Relaxed structures: P63mc CdBr2(0001) [4H polytype] on I41/amd Mg2NF(001)

6 cells of CdBr2(0001) on 5 of Mg2NF(001), with [11-20] along [100]; the film is strained by +4.2% and +0.2% in the plane and −1.6% along its normal. The learned potential PET-MAD placed the film on the substrate, for up to three pairs of terminations. DFT then relaxed up to 6 Å on each side of the interface, with the rest of the substrate held and the rest of the film rigid, and the same atoms of each slab alone.

The interface (48 Br, 24 Cd, 40 F, 80 Mg and 40 N atoms), relaxed in r2SCAN+rVV10:
232
Lattice="4.1561 0 0 0 20.7807 0 0 0 56" pbc="T T F"
Mg 2.074 2.078 6.669
F 4.154 2.078 6.731
Mg 2.074 6.234 6.669
F 4.154 6.234 6.731
Mg 2.074 10.39 6.669
F 4.154 10.39 6.731
Mg 2.074 14.546 6.669
F 4.154 14.546 6.731
Mg 2.074 18.702 6.669
F 4.154 18.702 6.731
N 2.074 0 6.999
N 2.074 4.156 6.999
N 2.074 8.312 6.999
N 2.074 12.468 6.999
N 2.074 16.625 6.999
Mg 4.153 -0.002 7.257
Mg 4.153 4.154 7.257
Mg 4.153 8.31 7.257
Mg 4.153 12.466 7.257
Mg 4.153 16.623 7.257
Mg 2.076 -0.001 9.096
Mg 2.076 4.155 9.096
Mg 2.076 8.312 9.096
Mg 2.076 12.468 9.096
Mg 2.076 16.624 9.096
N 4.155 0 9.472
F 2.077 2.076 9.529
N 4.155 4.156 9.472
F 2.077 6.233 9.529
N 4.155 8.312 9.472
F 2.077 10.389 9.529
N 4.155 12.468 9.472
F 2.077 14.545 9.529
N 4.155 16.624 9.472
F 2.077 18.701 9.529
Mg 4.154 2.077 9.861
Mg 4.154 6.234 9.861
Mg 4.154 10.39 9.861
Mg 4.154 14.546 9.861
Mg 4.154 18.702 9.861
Mg 0 0 11.603
Mg 0 4.156 11.603
Mg 0 8.312 11.603
Mg 0 12.468 11.603
Mg 0 16.625 11.603
F 2.078 0 11.972
N 0 2.078 11.972
F 2.078 4.156 11.972
N 0 6.234 11.972
F 2.078 8.312 11.972
N 0 10.39 11.972
F 2.078 12.468 11.972
N 0 14.546 11.972
F 2.078 16.625 11.972
N 0 18.703 11.972
Mg 2.078 2.078 12.341
Mg 2.078 6.234 12.341
Mg 2.078 10.39 12.341
Mg 2.078 14.546 12.341
Mg 2.078 18.703 12.341
Mg 0 2.078 14.1
Mg 0 6.234 14.1
Mg 0 10.39 14.1
Mg 0 14.546 14.1
Mg 0 18.703 14.1
F 0 0 14.469
N 2.078 2.078 14.469
F 0 4.156 14.469
N 2.078 6.234 14.469
F 0 8.312 14.469
N 2.078 10.39 14.469
F 0 12.468 14.469
N 2.078 14.546 14.469
F 0 16.625 14.469
N 2.078 18.703 14.469
Mg 2.078 0 14.837
Mg 2.078 4.156 14.837
Mg 2.078 8.312 14.837
Mg 2.078 12.468 14.837
Mg 2.078 16.625 14.837
Mg 2.078 2.078 16.596
Mg 2.078 6.234 16.596
Mg 2.078 10.39 16.596
Mg 2.078 14.546 16.596
Mg 2.078 18.703 16.596
N 2.078 0 16.965
F 0 2.078 16.965
N 2.078 4.156 16.965
F 0 6.234 16.965
N 2.078 8.312 16.965
F 0 10.39 16.965
N 2.078 12.468 16.965
F 0 14.546 16.965
N 2.078 16.625 16.965
F 0 18.703 16.965
Mg 0 0 17.334
Mg 0 4.156 17.334
Mg 0 8.312 17.334
Mg 0 12.468 17.334
Mg 0 16.625 17.334
Mg 2.078 0 19.093
Mg 2.078 4.156 19.093
Mg 2.078 8.312 19.093
Mg 2.078 12.468 19.093
Mg 2.078 16.625 19.093
N 0 0 19.462
F 2.078 2.078 19.462
N 0 4.156 19.462
F 2.078 6.234 19.462
N 0 8.312 19.462
F 2.078 10.39 19.462
N 0 12.468 19.462
F 2.078 14.546 19.462
N 0 16.625 19.462
F 2.078 18.703 19.462
Mg 0 2.078 19.831
Mg 0 6.234 19.831
Mg 0 10.39 19.831
Mg 0 14.546 19.831
Mg 0 18.703 19.831
Mg 0.001 0.004 21.57
Mg 0 4.153 21.603
Mg 0 8.319 21.59
Mg 0.001 12.461 21.572
Mg 0.001 16.625 21.628
F 2.079 0.006 21.894
F 2.079 12.459 21.898
N 0.001 2.071 21.975
F 2.079 4.152 22.021
N 0 6.239 21.96
F 2.079 8.321 21.968
N 0.001 10.394 21.983
N 0.001 14.529 21.959
N 0.001 18.719 21.961
F 2.079 16.625 22.081
Mg 2.079 2.054 22.347
Mg 2.078 6.246 22.324
Mg 2.079 14.508 22.324
Mg 2.079 18.741 22.33
Mg 2.079 10.404 22.356
Mg 0 6.243 24.148
Mg 0.001 14.519 24.145
Mg 0.001 2.056 24.177
Mg 0.001 10.406 24.188
Mg 0.001 18.731 24.152
F 0 16.623 24.347
N 2.078 6.24 24.429
N 2.079 14.534 24.432
N 2.079 18.715 24.44
N 2.079 2.065 24.458
F 0 4.157 24.533
N 2.08 10.401 24.466
F 0.001 8.313 24.64
Mg 2.078 16.624 24.598
F 0.003 0 24.742
Mg 2.078 4.154 24.688
Mg 2.079 8.318 24.757
F 0.002 12.47 24.754
Mg 2.08 12.472 24.859
Mg 2.08 20.777 24.863
Br 2.165 13.255 27.732
Br 0.093 16.777 27.66
Br 2.167 20.367 27.743
Br 0.092 3.039 27.812
Br 0.091 9.849 27.818
Br 2.184 6.474 27.89
Cd 0.092 14.482 29.238
Cd 2.169 17.967 29.167
Cd 0.093 0.723 29.312
Cd 2.17 11.002 29.33
Cd 2.177 4.155 29.383
Cd 0.098 7.589 29.428
Br 2.171 15.666 30.717
Br 0.091 19.108 30.704
Br 0.091 12.23 30.817
Br 2.173 1.803 30.855
Br 0.102 5.26 30.926
Br 2.171 8.763 30.93
Br 0.096 2.907 33.948
Br 2.174 6.371 33.948
Br 0.096 9.834 33.948
Br 2.174 13.298 33.948
Br 0.096 16.761 33.948
Br 2.174 20.225 33.948
Cd 2.174 1.752 35.477
Cd 0.096 5.216 35.477
Cd 2.174 8.679 35.477
Cd 0.096 12.143 35.477
Cd 2.174 15.606 35.477
Cd 0.096 19.07 35.477
Br 0.097 0.59 37.011
Br 2.175 4.053 37.011
Br 0.097 7.517 37.011
Br 2.175 10.98 37.011
Br 0.097 14.444 37.011
Br 2.175 17.907 37.011
Br 0.098 2.917 40.154
Br 2.176 6.38 40.154
Br 0.098 9.844 40.154
Br 2.176 13.307 40.154
Br 0.098 16.771 40.154
Br 2.176 20.234 40.154
Cd 0.1 0.61 41.685
Cd 2.178 4.073 41.685
Cd 0.1 7.536 41.685
Cd 2.178 11 41.685
Cd 0.1 14.463 41.685
Cd 2.178 17.927 41.685
Br 2.178 1.772 43.219
Br 0.1 5.236 43.219
Br 2.178 8.699 43.219
Br 0.1 12.162 43.219
Br 2.178 15.626 43.219
Br 0.1 19.089 43.219
Br 0.097 2.87 46.34
Br 2.175 6.334 46.34
Br 0.097 9.797 46.34
Br 2.175 13.261 46.34
Br 0.097 16.724 46.34
Br 2.175 20.187 46.34
Cd 2.173 1.716 47.86
Cd 0.095 5.18 47.86
Cd 2.173 8.643 47.86
Cd 0.095 12.107 47.86
Cd 2.173 15.57 47.86
Cd 0.095 19.034 47.86
Br 0.096 0.556 49.379
Br 2.174 4.02 49.379
Br 0.096 7.483 49.379
Br 2.174 10.947 49.379
Br 0.096 14.41 49.379
Br 2.174 17.873 49.379

The strained slab of P63mc CdBr2(0001) [4H polytype] alone (48 Br and 24 Cd atoms), relaxed in r2SCAN+rVV10:
72
Lattice="4.1561 0 0 0 20.7807 0 0 0 35.84" pbc="T T F"
Br 0.108 2.98 7.125
Br 2.185 6.441 7.122
Br 0.107 9.908 7.126
Br 2.185 13.371 7.127
Br 0.109 16.835 7.125
Br 2.187 20.295 7.124
Cd 0.11 0.678 8.65
Cd 2.187 4.14 8.65
Cd 0.108 7.604 8.65
Cd 2.186 11.068 8.652
Cd 0.108 14.534 8.651
Cd 2.188 17.994 8.651
Br 2.189 1.834 10.17
Br 0.11 5.295 10.171
Br 2.187 8.761 10.172
Br 0.109 12.227 10.17
Br 2.188 15.687 10.171
Br 0.112 19.15 10.17
Br 0.112 2.936 13.287
Br 2.19 6.4 13.287
Br 0.112 9.863 13.287
Br 2.19 13.326 13.287
Br 0.112 16.79 13.287
Br 2.19 20.253 13.287
Cd 2.189 1.781 14.816
Cd 0.112 5.245 14.816
Cd 2.189 8.708 14.816
Cd 0.112 12.172 14.816
Cd 2.189 15.635 14.816
Cd 0.112 19.099 14.816
Br 0.113 0.619 16.35
Br 2.191 4.082 16.35
Br 0.113 7.546 16.35
Br 2.191 11.009 16.35
Br 0.113 14.473 16.35
Br 2.191 17.936 16.35
Br 0.113 2.946 19.493
Br 2.191 6.409 19.493
Br 0.113 9.873 19.493
Br 2.191 13.336 19.493
Br 0.113 16.8 19.493
Br 2.191 20.263 19.493
Cd 0.116 0.638 21.024
Cd 2.194 4.102 21.024
Cd 0.116 7.565 21.024
Cd 2.194 11.029 21.024
Cd 0.116 14.492 21.024
Cd 2.194 17.956 21.024
Br 2.193 1.801 22.558
Br 0.116 5.264 22.558
Br 2.193 8.728 22.558
Br 0.116 12.191 22.558
Br 2.193 15.655 22.558
Br 0.116 19.118 22.558
Br 0.112 2.899 25.679
Br 2.19 6.362 25.679
Br 0.112 9.826 25.679
Br 2.19 13.289 25.679
Br 0.112 16.753 25.679
Br 2.19 20.216 25.679
Cd 2.188 1.745 27.199
Cd 0.11 5.208 27.199
Cd 2.188 8.672 27.199
Cd 0.11 12.135 27.199
Cd 2.188 15.599 27.199
Cd 0.11 19.062 27.199
Br 0.111 0.585 28.718
Br 2.189 4.048 28.718
Br 0.111 7.512 28.718
Br 2.189 10.975 28.718
Br 0.111 14.439 28.718
Br 2.189 17.902 28.718
